Relaxed point defects in ZrSi (Cmcm)

Each is one defect in a periodic cell, named by the atoms that it adds and removes. Nearby atoms may have rearranged, and its site needn't be the most stable one. Unless it was free, the lattice is the bulk crystal's, which may come from another functional.

One interstitial P atom (PSi32Zr32), relaxed in r2SCAN with the lattice free:
65
Lattice="7.6228 0 7.5513 0 -9.9653 -7.5513 15.2455 -19.9306 -15.1026" pbc="T T T"
Si 17.153 -29.104 -19.827
Zr 13.342 -26.35 -19.843
Si 15.259 -25.695 -17.957
Si 20.965 -29.022 -16.051
Zr 17.144 -26.351 -16.051
Si 15.269 -24.187 -16.051
P 13.342 -22.238 -16.051
Zr 11.149 -21.315 -16.051
Si 19.051 -25.696 -14.177
Zr 17.15 -23.462 -14.168
Si 13.342 -20.659 -14.192
Si 19.021 -24.136 -12.316
Zr 15.237 -21.362 -12.301
Zr 19.07 -21.362 -12.25
Si 9.531 -19.138 -12.276
Si 13.342 -19.133 -12.279
Zr 5.719 -16.384 -12.26
Zr 9.531 -16.391 -12.276
Zr 20.965 -23.542 -10.564
Si 17.071 -20.695 -10.432
Zr 11.458 -18.475 -10.404
Zr 15.225 -18.475 -10.404
Si 7.633 -15.73 -10.375
Si 11.425 -15.73 -10.406
Si 13.342 -19.147 -8.5
Si 17.083 -19.123 -8.5
Zr 9.54 -16.385 -8.5
Zr 13.342 -16.369 -8.5
Si 7.629 -14.155 -8.5
Si 11.415 -14.222 -8.5
Zr 3.847 -11.396 -8.5
Zr 7.591 -11.396 -8.5
Zr 15.225 -18.475 -6.596
Zr 19.047 -18.503 -6.629
Si 11.425 -15.73 -6.594
Si 15.259 -15.73 -6.594
Zr 9.534 -13.496 -6.617
Si 5.719 -10.732 -6.596
Si 9.448 -10.73 -6.568
Zr 13.342 -13.577 -6.436
Si 11.398 -14.17 -4.684
Si 15.285 -14.17 -4.684
Zr 7.614 -11.396 -4.699
Zr 11.447 -11.396 -4.75
Si 5.719 -9.168 -4.721
Zr 1.908 -6.425 -4.724
Si 9.613 -10.73 -2.881
Si 13.342 -10.732 -2.853
Zr 13.342 -13.503 -2.827
Zr 17.157 -13.496 -2.832
Zr 3.802 -8.537 -2.82
Zr 7.636 -8.537 -2.82
Si 3.805 -5.765 -2.823
Si 9.6 -9.157 -0.949
Zr 5.719 -6.394 -0.949
Si 3.809 -4.19 -0.949
Zr 0.29 -1.384 -0.949
Zr 7.636 -8.537 0.923
Si 7.633 -5.765 0.926
Zr 5.719 -3.538 0.93
Zr 11.458 -8.51 0.955
Si 1.99 -0.764 0.983
Si 7.663 -4.205 2.787
Zr 9.527 -3.531 4.719
Si 5.719 -0.728 4.743
